Relaxed structures from a DFT study of these cases:
- Hf on Ga's site with added H near the interface of amorphous HfO2 on amorphous InGaZnO4
- Hf on Ga's site near the interface of amorphous HfO2 on amorphous InGaZnO4

They can include metastable forms and reference structures, such as a clean host or a free molecule. Learned potentials proposed many of the starting structures, and made any amorphous part.

A periodic cell (Ga19Hf41In20O160Zn20, net moment 1 μB), relaxed in HSE06:
260
Lattice="11 0 0 0 11 0 0 0 26.3517" pbc="T T T"
O 7.88 1.074 0.056
O 6.051 8.419 0.119
In 1.721 9.329 0.242
O 4.365 5.728 0.419
O 5.184 0.097 0.472
Ga 0.864 4.349 0.71
O 3.432 8.288 0.662
O 10.379 5.612 0.845
In 9.539 2.158 0.889
Zn 5.24 2.037 1.01
O 0.2 7.972 1.132
O 7.659 9.806 1.521
Zn 6.956 7.483 1.598
O 7.179 5.426 1.693
In 4.85 9.576 1.818
In 1.884 1.053 1.903
In 9.699 9.541 1.867
O 0.747 10.298 1.855
O 0.773 2.856 1.973
O 1.835 5.386 1.977
Zn 7.276 0.609 2.091
O 3.647 2.167 2.198
Ga 9.007 5.525 2.185
In 3.639 6.609 2.176
O 8.764 7.455 2.31
O 6.61 2.43 2.379
Ga 0.662 6.792 2.487
O 9.245 3.687 2.592
O 9.254 0.907 2.664
O 5.336 7.758 2.789
O 3.214 10.464 2.808
Zn 2.957 3.796 2.901
Zn 6.209 4.223 2.961
O 2.007 7.835 3.138
O 5.858 10.85 3.418
O 4.501 4.926 3.468
O 10.452 5.942 3.617
Ga 1.657 9.636 3.559
Zn 4.248 0.955 3.7
Zn 8.194 2.483 3.836
In 0.103 3.866 3.761
O 10.274 9.3 3.925
O 1.221 0.623 4.08
In 9.077 7.607 4.516
In 10.196 0.373 4.58
O 1.984 4.006 4.587
O 7.613 6.003 4.585
In 5.771 7.157 4.749
Ga 6.828 10.378 4.879
O 6.812 3.305 5.017
O 3.689 6.821 5.041
O 7.246 8.642 5.009
O 10.182 2.669 5.157
O 8.187 0.65 5.252
O 3.777 1.712 5.408
O 2.071 9.467 5.417
In 3.626 4.796 5.566
Zn 5.493 2.178 6.036
Ga 7.253 4.821 5.958
In 2.024 0.651 6.06
Ga 2.997 8.063 6.143
O 5.999 0.11 6.379
O 5.602 5.556 6.414
O 9.915 7.536 6.447
O 10.966 10.773 6.5
Zn 0.363 8.834 6.733
O 4.72 8.543 6.778
Ga 10.663 3.104 6.885
Ga 7.809 1.005 7.084
O 0.112 4.808 7.405
O 8.377 4.92 7.416
O 1.803 7.506 7.402
O 1.049 1.985 7.534
Ga 4.83 10.229 7.484
O 3.214 4.381 7.633
Ga 9.794 6.128 7.573
O 6.57 2.306 7.682
Zn 5.514 7.03 7.737
O 3.087 10.773 7.73
O 9.269 2.189 7.753
Zn 1.746 5.707 8.126
O 8.471 10.664 8.166
In 10.459 0.47 8.433
O 7.124 7.377 8.722
Zn 2.24 2.797 8.783
O 0.587 9.609 8.894
In 7.937 3.459 8.989
Ga 4.514 4.474 9.067
O 5.645 10.544 9.106
Ga 2.369 9.944 9.236
O 4.503 6.336 9.262
O 10.231 6.755 9.327
In 7.547 9.256 9.31
Zn 5.691 1.511 9.359
O 4.105 2.675 9.471
O 6.246 4.482 9.847
O 3.648 8.768 9.872
O 2.18 5.531 10.07
Ga 10.88 8.392 10.114
O 7.383 1.849 10.297
O 10.344 0.883 10.437
O 9.261 3.934 10.519
In 6.348 6.572 10.536
Ga 3.122 7.081 10.517
O 2.712 0.076 10.655
O 1.535 2.738 10.671
O 9.246 9.092 10.679
Ga 9.686 5.696 10.755
O 1.391 7.986 11.101
O 6.409 8.875 11.096
Hf 4.754 10.086 11.099
In 8.579 0.515 11.379
In 3.395 1.996 11.483
Ga 1.653 4.405 11.505
Zn 0.889 0.559 11.608
O 5.24 1.033 11.582
O 8.197 6.397 11.57
Zn 6.499 2.772 11.899
O 0.022 5.238 11.921
O 4.571 6.771 11.869
O 3.457 4.035 12.004
In 9.794 3.201 12.444
In 8.594 8.38 12.618
O 0.342 9.973 12.62
Ga 4.479 5.22 12.85
O 8.002 2.028 12.936
O 4.226 9.501 12.878
Ga 1.049 8.325 12.981
O 6.122 4.346 13.063
O 8.185 10.433 13.08
O 10.834 1.589 13.158
O 2.647 1.076 13.255
O 10.396 7.472 13.37
O 1.235 3.912 13.521
O 2.013 6.726 13.478
Zn 5.459 8.18 13.483
Zn 7.703 5.649 13.581
O 7.155 7.495 13.748
O 9.407 4.577 13.951
Zn 10.322 10.758 13.985
Hf 0.256 5.69 14.095
Zn 3.163 10.385 14.208
Hf 1.462 2.162 14.445
Hf 7.493 0.914 14.691
O 4.275 5.524 14.669
O 1.849 8.865 14.777
O 5.707 2.231 15.103
Hf 2.98 7.128 15.288
O 4.71 8.187 15.324
Hf 5.636 4.209 15.4
O 0.726 0.334 15.535
O 7.339 5.11 15.55
O 9.045 10.883 15.459
O 8.504 2.338 15.739
O 2.933 2.641 15.825
O 1.665 5.621 15.831
O 6.128 10.805 15.751
O 0.151 2.828 15.908
O 10.22 5.995 15.873
O 3.387 10.738 16.093
Hf 9.168 4.282 16.159
Hf 4.55 1.264 16.545
Hf 10.083 1.193 16.616
Hf 1.285 9.718 16.744
Hf 5.815 9.03 16.789
O 7.494 8.044 16.946
O 2.374 7.841 17.148
O 10.783 8.245 17.136
O 5.403 4.301 17.341
Hf 0.576 6.389 17.428
Hf 1.777 3.365 17.452
O 10.867 4.328 17.651
O 10.49 10.597 17.835
O 8.288 4.664 17.916
O 5.067 7.408 17.927
O 5.86 1.476 18.059
Hf 9.03 8.761 18.148
Hf 6.725 6.125 18.199
O 9.331 1.977 18.32
O 3.477 2.298 18.258
O 2.254 10.244 18.362
O 2.086 5.153 18.546
O 5.1 9.922 18.534
O 1.037 1.939 18.561
O 7.956 10.405 18.581
Hf 3.529 8.506 19.034
Hf 5.215 3.219 19.165
O 8.105 7.208 19.224
Hf 9.805 3.782 19.297
O 10.574 6.143 19.311
Hf 9.656 0.409 19.66
Hf 2.548 0.844 19.673
O 5.817 5.303 19.722
O 1.66 7.781 19.709
Hf 6.304 0.251 19.763
O 9.976 8.978 19.974
O 6.832 2.522 20.186
O 4.549 1.278 20.368
Hf 1.362 5.776 20.365
O 8.604 4.784 20.512
O 0.518 0.186 20.606
O 2.989 9.936 20.623
O 0.406 4.032 20.692
O 4.251 7.605 20.676
O 9.694 2.203 20.761
O 4.162 3.831 20.795
O 8.095 0.177 20.939
Hf 9.248 6.682 20.918
Hf 0.786 9.135 21.047
O 2.262 2.01 21.363
O 5.983 9.922 21.453
Hf 4.654 5.723 21.607
O 0.149 7.029 21.745
Hf 7.525 3.566 21.757
Hf 0.375 2.243 21.871
O 7.923 7.832 21.881
O 2.528 5.926 21.977
Hf 4.117 2.334 22.319
O 6.496 5.222 22.292
Hf 4.178 9.231 22.26
Hf 7.895 9.782 22.407
O 2.072 8.69 22.603
O 10.073 9.566 22.573
O 4.028 0.234 22.844
O 8.935 5.611 22.84
O 6.15 2.441 22.885
O 5.081 7.393 23.096
O 4.136 4.293 23.209
O 8.7 2.898 23.264
O 0.597 0.826 23.449
Hf 1.53 6.962 23.442
O 0.393 3.401 23.515
Hf 7.244 6.731 23.565
O 8.505 0.113 24.021
O 7.239 8.771 24.121
O 3.248 2.122 24.293
Hf 9.678 4.431 24.351
Hf 10.394 10.425 24.379
O 3.965 9.278 24.501
O 6.114 0.323 24.577
Hf 7.301 2.005 24.582
O 0.09 6.033 24.577
O 2.955 6.352 24.69
Hf 4.119 0.249 24.872
O 5.893 5.858 24.893
O 0.616 8.642 24.897
Hf 1.19 2.072 24.995
Hf 3.982 4.365 25.171
O 8.505 6.364 25.231
Hf 4.581 7.435 25.314
O 8.217 3.625 25.597
O 5.545 3.086 25.739
Hf 7.272 10.039 25.793
O 10.791 0.811 25.916
O 10.727 3.341 25.922
Hf 10.162 7.286 25.854
O 9.302 9.252 25.894
O 2.239 3.709 25.988
O 2.372 0.387 26.113
Zn 6.811 4.807 26.257

A periodic cell (Ga19HHf41In20O160Zn20, charge +2), relaxed in r2SCAN:
261
Lattice="11 0 0 0 11 0 0 0 26.3517" pbc="T T T"
O 7.835 1.046 0.074
O 6.006 8.41 0.138
In 1.696 9.333 0.226
O 4.347 5.703 0.436
O 5.154 0.1 0.476
Ga 0.854 4.345 0.723
O 3.398 8.275 0.674
In 9.493 2.177 0.863
O 10.368 5.611 0.872
Zn 5.2 2.035 0.996
O 0.191 7.967 1.142
Zn 6.927 7.492 1.608
O 7.601 9.784 1.561
O 7.144 5.435 1.694
In 4.825 9.567 1.822
In 1.868 1.061 1.88
In 9.67 9.542 1.862
O 0.723 10.302 1.868
O 0.741 2.852 1.986
O 1.808 5.358 2.039
Zn 7.23 0.601 2.085
O 3.633 2.187 2.217
Ga 8.974 5.524 2.193
In 3.603 6.603 2.17
O 8.736 7.449 2.323
O 6.576 2.429 2.363
Ga 0.634 6.793 2.508
O 9.219 3.693 2.595
O 9.212 0.919 2.67
O 5.298 7.74 2.815
O 3.196 10.475 2.825
Zn 2.941 3.802 2.948
Zn 6.156 4.216 2.897
O 1.99 7.823 3.177
O 5.825 10.86 3.442
O 4.503 4.912 3.534
Ga 1.637 9.631 3.556
Zn 4.225 0.972 3.701
O 10.428 5.945 3.653
Zn 8.163 2.475 3.777
In 0.087 3.87 3.759
O 10.261 9.286 3.942
O 1.211 0.624 4.091
In 9.043 7.592 4.522
In 10.177 0.374 4.564
O 7.596 5.957 4.585
O 1.962 3.956 4.655
In 5.718 7.066 4.748
Ga 6.79 10.321 4.878
O 6.83 3.233 5.021
O 7.187 8.582 5.044
O 3.631 6.739 5.117
O 10.158 2.655 5.154
O 8.169 0.576 5.253
O 3.765 1.762 5.422
O 2.066 9.456 5.434
In 3.615 4.701 5.655
Ga 7.249 4.761 5.94
Zn 5.515 2.118 5.984
In 2.015 0.629 6.052
Ga 2.957 8.028 6.167
O 5.971 0.063 6.401
O 5.581 5.46 6.419
O 9.866 7.543 6.48
O 10.935 10.756 6.508
Zn 0.323 8.83 6.702
O 4.686 8.462 6.844
Ga 10.664 3.096 6.863
Ga 7.829 0.969 7.049
O 0.085 4.796 7.422
O 8.355 4.903 7.416
O 1.747 7.514 7.442
O 1.033 1.957 7.524
Ga 4.814 10.159 7.501
O 6.599 2.292 7.627
Ga 9.767 6.122 7.59
O 9.271 2.168 7.736
O 3.085 10.772 7.743
O 3.198 4.333 7.772
Zn 5.462 6.897 7.758
Zn 1.73 5.691 8.098
O 8.448 10.667 8.209
In 10.451 0.474 8.446
Zn 2.289 2.756 8.694
O 7.11 7.287 8.699
In 7.937 3.429 8.94
O 0.551 9.637 8.929
O 5.622 10.497 9.145
Zn 5.747 1.433 9.197
Ga 2.342 9.926 9.22
O 4.517 6.245 9.341
In 7.571 9.17 9.262
O 4.156 2.482 9.438
Ga 4.424 4.379 9.439
O 10.198 6.757 9.353
O 3.619 8.7 9.788
O 6.274 4.389 10.024
O 2.075 5.573 10.048
Ga 10.859 8.39 10.133
O 7.302 1.814 10.284
O 10.276 0.975 10.455
O 9.161 3.932 10.535
Ga 3.076 7.058 10.518
O 1.595 2.699 10.604
In 6.368 6.549 10.575
O 2.712 0.013 10.684
O 9.229 9.129 10.693
Ga 9.678 5.674 10.778
O 1.392 8.011 11.097
O 6.421 8.773 11.053
Hf 4.735 9.86 11.069
In 8.509 0.493 11.385
In 3.44 1.923 11.409
Ga 1.707 4.373 11.434
Zn 0.866 0.572 11.5
O 3.718 4.104 11.518
O 8.222 6.418 11.604
Zn 6.796 3.135 11.733
O 5.297 0.826 11.781
O 0.025 5.114 11.909
O 4.529 6.829 11.877
In 9.898 3.16 12.415
O 0.349 10.011 12.577
H 5.164 0.746 12.74
In 8.636 8.438 12.691
Ga 4.462 5.219 12.776
O 8.117 2.084 12.872
O 4.22 9.471 12.892
O 6.135 4.419 13.035
Ga 1.078 8.372 12.985
O 0.183 1.694 13.109
O 8.07 10.461 13.104
O 3.042 1.119 13.338
O 10.441 7.458 13.323
O 1.66 4.031 13.366
O 2.014 6.778 13.473
Zn 5.463 8.142 13.523
Zn 7.722 5.673 13.572
O 7.177 7.518 13.768
O 9.461 4.58 13.915
Hf 0.291 5.678 14.066
Zn 10.737 10.916 14.084
Zn 3.233 10.349 14.334
Hf 1.801 2.31 14.37
O 4.203 5.503 14.572
Hf 7.742 0.942 14.723
O 1.85 8.912 14.794
O 5.938 2.258 15.08
Hf 2.955 7.121 15.298
O 4.69 8.143 15.31
O 9.393 0.042 15.412
Hf 5.542 4.2 15.383
O 7.253 5.145 15.488
O 1.043 0.372 15.594
O 8.787 2.436 15.743
O 3.291 2.82 15.757
O 0.537 2.894 15.795
O 1.668 5.559 15.82
O 10.226 6.051 15.802
O 6.465 10.84 15.814
Hf 9.061 4.414 16.136
O 3.891 10.644 16.118
Hf 4.758 1.34 16.539
Hf 10.391 1.387 16.713
Hf 5.694 9.162 16.766
Hf 1.133 9.658 16.802
O 7.366 8.093 16.975
O 2.246 7.809 17.127
O 10.657 8.217 17.165
O 5.386 4.343 17.329
Hf 1.895 3.449 17.367
Hf 0.518 6.373 17.416
O 10.798 4.278 17.561
O 10.494 10.631 17.831
O 8.212 4.754 17.901
O 4.934 7.456 17.898
O 5.934 1.526 18.096
O 3.498 2.33 18.237
Hf 6.622 6.207 18.173
Hf 8.921 8.771 18.168
O 1.048 1.9 18.285
O 9.335 1.996 18.336
O 2.273 10.245 18.27
O 2.046 5.182 18.523
O 5.102 9.939 18.606
O 7.931 10.445 18.631
Hf 3.482 8.517 19.037
Hf 5.214 3.274 19.189
O 8.021 7.235 19.236
Hf 9.76 3.837 19.28
O 10.525 6.107 19.278
Hf 2.539 0.851 19.615
Hf 9.577 0.446 19.659
O 5.735 5.372 19.712
O 1.605 7.804 19.707
Hf 6.272 0.256 19.816
O 9.922 8.924 19.983
O 6.814 2.581 20.218
O 4.526 1.299 20.359
Hf 1.326 5.791 20.365
O 0.467 0.217 20.54
O 8.554 4.825 20.498
O 0.403 4.013 20.628
O 2.936 9.982 20.599
O 4.203 7.644 20.69
O 9.632 2.253 20.782
O 4.113 3.853 20.787
Hf 9.204 6.716 20.904
O 8.058 0.207 20.992
Hf 0.721 9.166 21.05
O 2.226 2.01 21.3
O 5.946 9.929 21.49
Hf 4.62 5.745 21.604
O 0.105 7.006 21.74
Hf 7.541 3.586 21.79
Hf 0.344 2.249 21.854
O 7.886 7.835 21.901
O 2.493 5.936 21.974
Hf 4.084 2.35 22.305
O 6.457 5.226 22.286
Hf 4.121 9.241 22.263
Hf 7.85 9.788 22.435
O 2.025 8.7 22.59
O 10.056 9.573 22.561
O 3.98 0.246 22.835
O 8.89 5.573 22.844
O 6.118 2.449 22.89
O 5.039 7.401 23.107
O 4.1 4.304 23.203
O 8.678 2.877 23.315
O 0.575 0.824 23.432
Hf 1.491 6.966 23.443
O 0.374 3.414 23.496
Hf 7.213 6.716 23.572
O 8.481 0.095 24.044
O 7.21 8.751 24.15
O 3.22 2.139 24.284
Hf 9.651 4.424 24.37
Hf 10.373 10.428 24.377
O 3.91 9.283 24.512
O 6.086 0.298 24.564
Hf 7.254 2 24.597
O 0.055 6.031 24.582
O 2.913 6.352 24.704
Hf 4.09 0.259 24.862
O 5.855 5.842 24.893
O 0.578 8.636 24.89
Hf 1.166 2.082 24.98
Hf 3.963 4.351 25.167
O 8.473 6.34 25.253
Hf 4.544 7.431 25.306
O 5.53 3.062 25.723
O 8.208 3.599 25.663
Hf 7.239 10.025 25.806
O 10.766 0.818 25.914
O 10.726 3.353 25.918
Hf 10.134 7.278 25.868
O 9.274 9.251 25.93
O 2.231 3.697 26.012
O 2.349 0.401 26.115
Zn 6.802 4.821 26.251

A periodic cell (Ga19HHf41In20O160Zn20), relaxed in r2SCAN:
261
Lattice="11 0 0 0 11 0 0 0 26.3517" pbc="T T T"
O 7.891 1.032 0.048
O 6.071 8.39 0.079
In 1.74 9.318 0.215
O 4.389 5.708 0.439
O 5.2 0.083 0.47
Ga 0.879 4.346 0.716
O 3.448 8.268 0.675
In 9.537 2.161 0.884
O 10.389 5.602 0.884
Zn 5.249 2.022 0.991
O 0.224 7.969 1.112
O 7.631 9.766 1.525
Zn 7 7.498 1.567
O 7.195 5.421 1.683
In 4.859 9.562 1.817
In 9.709 9.574 1.84
O 0.764 10.295 1.837
In 1.899 1.043 1.901
O 0.779 2.85 1.986
O 1.855 5.373 1.981
Zn 7.275 0.585 2.056
O 3.677 2.152 2.187
Ga 9.006 5.51 2.23
In 3.651 6.603 2.208
O 8.803 7.456 2.289
O 6.643 2.413 2.35
Ga 0.661 6.774 2.461
O 9.273 0.844 2.624
O 9.239 3.659 2.639
O 5.388 7.743 2.765
O 3.222 10.443 2.827
Zn 2.952 3.773 2.872
Zn 6.204 4.203 2.885
O 1.995 7.822 3.133
O 4.521 4.873 3.446
O 5.863 10.853 3.401
O 10.473 5.934 3.634
Ga 1.631 9.614 3.559
Zn 4.255 0.939 3.697
Zn 8.152 2.447 3.836
In 0.117 3.852 3.785
O 10.35 9.296 3.907
O 1.244 0.622 4.074
O 7.699 5.983 4.516
In 9.145 7.61 4.497
In 10.206 0.384 4.564
O 2.011 4.002 4.57
In 5.83 7.183 4.729
Ga 6.851 10.384 4.849
O 3.718 6.833 4.925
O 6.784 3.272 5.021
O 7.317 8.657 4.988
O 8.18 0.692 5.209
O 10.216 2.619 5.174
O 3.763 1.736 5.372
O 2.081 9.433 5.425
In 3.679 4.809 5.514
Ga 7.291 4.808 5.878
In 2.045 0.632 6.058
Zn 5.435 2.179 6.067
Ga 3.034 8.015 6.107
O 6 0.096 6.345
O 5.67 5.611 6.294
O 9.936 7.522 6.453
O 10.976 10.743 6.453
O 4.779 8.492 6.715
Zn 0.423 8.791 6.71
Ga 10.661 3.034 6.917
Ga 7.749 1.006 7.064
O 0.104 4.756 7.336
O 8.353 4.897 7.386
O 1.847 7.401 7.354
O 3.311 4.431 7.518
Ga 9.797 6.079 7.537
Ga 4.901 10.155 7.49
O 1.032 1.914 7.591
O 9.209 2.172 7.744
O 6.478 2.273 7.696
Zn 5.594 6.975 7.692
O 3.164 10.748 7.678
Zn 1.771 5.566 8.014
O 8.457 10.605 8.033
In 10.418 0.37 8.384
O 7.193 7.284 8.7
O 0.625 9.517 8.765
In 7.832 3.468 8.933
O 5.731 10.433 9.097
Zn 2.074 2.229 9.15
Ga 4.225 4.521 9.197
O 4.517 6.405 9.168
In 7.624 9.194 9.241
Ga 2.371 10.01 9.201
O 10.285 6.617 9.279
Zn 5.518 1.431 9.433
O 3.968 2.689 9.56
O 3.627 8.873 9.918
O 6.124 4.455 9.996
O 2.381 5.352 10.006
Ga 10.943 8.277 9.98
O 2.281 0.451 10.292
O 10.216 0.911 10.334
O 7.208 1.933 10.262
Ga 3.134 7.083 10.422
O 9.349 8.989 10.525
O 9.076 3.936 10.588
In 6.339 6.563 10.553
Ga 9.648 5.676 10.755
O 1.415 2.76 10.935
O 1.415 7.851 10.993
O 6.595 8.791 11.094
Hf 4.891 9.835 11.248
In 8.457 0.723 11.338
O 5.034 0.79 11.384
Zn 0.732 0.655 11.544
In 3.391 1.998 11.631
Ga 1.682 4.453 11.592
O 8.197 6.411 11.591
Zn 6.711 3.323 11.72
O 4.524 6.783 11.726
O 0.022 5.262 11.9
O 3.446 4.061 12.186
In 9.803 3.292 12.541
In 8.615 8.405 12.485
O 0.576 10.03 12.612
O 7.868 2.149 12.882
Ga 4.434 5.397 12.903
Ga 1.152 8.331 12.895
O 3.919 9.312 12.86
O 8.501 10.476 12.924
O 10.753 1.585 13.137
O 6.135 4.577 13.121
O 10.454 7.544 13.322
O 2.629 1.142 13.357
O 2.083 6.746 13.439
H 6.128 10.498 13.367
O 1.097 3.94 13.63
Zn 7.671 5.877 13.76
O 7.17 7.713 13.763
Zn 5.729 8.952 13.931
Zn 10.277 10.707 13.878
O 9.347 4.705 13.984
Hf 0.261 5.797 14.138
Zn 3.03 10.401 14.176
Hf 1.339 2.157 14.506
Hf 7.274 0.904 14.598
O 4.301 5.63 14.741
O 1.802 8.86 14.832
O 5.535 2.256 15.058
Hf 3.064 7.271 15.306
Hf 5.634 4.243 15.385
O 8.793 10.853 15.378
O 0.523 0.315 15.497
O 4.777 8.383 15.517
O 8.3 2.372 15.68
O 7.314 5.195 15.674
O 1.678 5.778 15.801
O 2.768 2.668 15.898
O 10.919 2.79 15.908
O 10.214 6.005 15.92
O 6.008 10.888 15.901
O 3.168 10.85 16.078
Hf 9.177 4.26 16.16
Hf 9.824 1.14 16.518
Hf 4.472 1.265 16.559
Hf 1.249 9.766 16.726
O 7.547 7.837 16.927
O 10.8 8.25 17.14
Hf 6.003 9.122 17.06
O 2.426 7.883 17.197
O 5.356 4.304 17.328
Hf 0.619 6.418 17.434
Hf 1.741 3.327 17.561
O 10.894 4.334 17.667
O 10.316 10.588 17.781
O 8.314 4.592 17.951
O 5.838 1.525 18.067
Hf 6.776 6.095 18.115
O 5.157 7.496 18.053
Hf 9.014 8.679 18.137
O 9.261 1.93 18.307
O 3.438 2.275 18.314
O 7.557 10.095 18.345
O 2.119 10.267 18.413
O 2.12 5.139 18.568
O 4.904 10.049 18.587
O 0.96 1.955 18.73
Hf 3.509 8.521 19.036
Hf 5.215 3.251 19.165
O 8.131 7.146 19.248
Hf 9.807 3.718 19.28
O 10.589 6.167 19.323
Hf 6.281 0.283 19.725
Hf 9.818 0.397 19.653
Hf 2.566 0.823 19.726
O 5.838 5.29 19.697
O 1.657 7.77 19.729
O 9.989 9.081 19.928
O 6.827 2.515 20.202
O 4.554 1.282 20.416
Hf 1.372 5.766 20.375
O 8.64 4.728 20.53
O 8.14 0.074 20.73
O 0.571 0.187 20.682
O 0.394 4.046 20.724
O 4.252 7.615 20.697
O 2.974 9.925 20.655
O 9.717 2.164 20.769
O 4.147 3.846 20.796
Hf 9.257 6.617 20.932
Hf 0.801 9.117 21.067
O 2.276 2.027 21.399
O 5.998 9.951 21.47
Hf 4.67 5.731 21.573
Hf 7.518 3.563 21.762
O 0.143 7.033 21.765
Hf 0.389 2.264 21.888
O 7.941 7.821 21.859
O 2.538 5.923 21.989
Hf 4.125 2.344 22.327
O 6.508 5.232 22.277
Hf 4.189 9.224 22.273
Hf 7.917 9.776 22.337
O 10.099 9.569 22.549
O 2.088 8.675 22.628
O 4.018 0.229 22.853
O 6.16 2.428 22.899
O 8.939 5.609 22.864
O 5.102 7.4 23.115
O 4.159 4.298 23.212
O 8.72 2.896 23.259
O 0.617 0.827 23.462
O 0.413 3.415 23.537
Hf 1.531 6.947 23.453
Hf 7.245 6.739 23.569
O 8.52 0.136 23.959
O 7.289 8.781 24.085
O 3.272 2.134 24.31
Hf 9.692 4.415 24.359
Hf 10.395 10.428 24.36
O 3.959 9.269 24.528
O 6.124 0.304 24.567
Hf 7.324 1.98 24.573
O 0.086 6.02 24.603
O 2.949 6.329 24.709
Hf 4.129 0.246 24.871
O 5.897 5.829 24.885
O 0.604 8.632 24.88
Hf 1.208 2.063 25.013
Hf 4.006 4.339 25.175
O 8.485 6.357 25.263
Hf 4.577 7.406 25.319
O 8.246 3.591 25.626
O 5.579 3.065 25.735
Hf 7.269 10.014 25.773
O 10.794 0.804 25.921
O 10.748 3.339 25.932
Hf 10.154 7.28 25.866
O 9.301 9.264 25.896
O 2.264 3.691 26.015
O 2.385 0.392 26.113
Zn 6.848 4.813 26.241
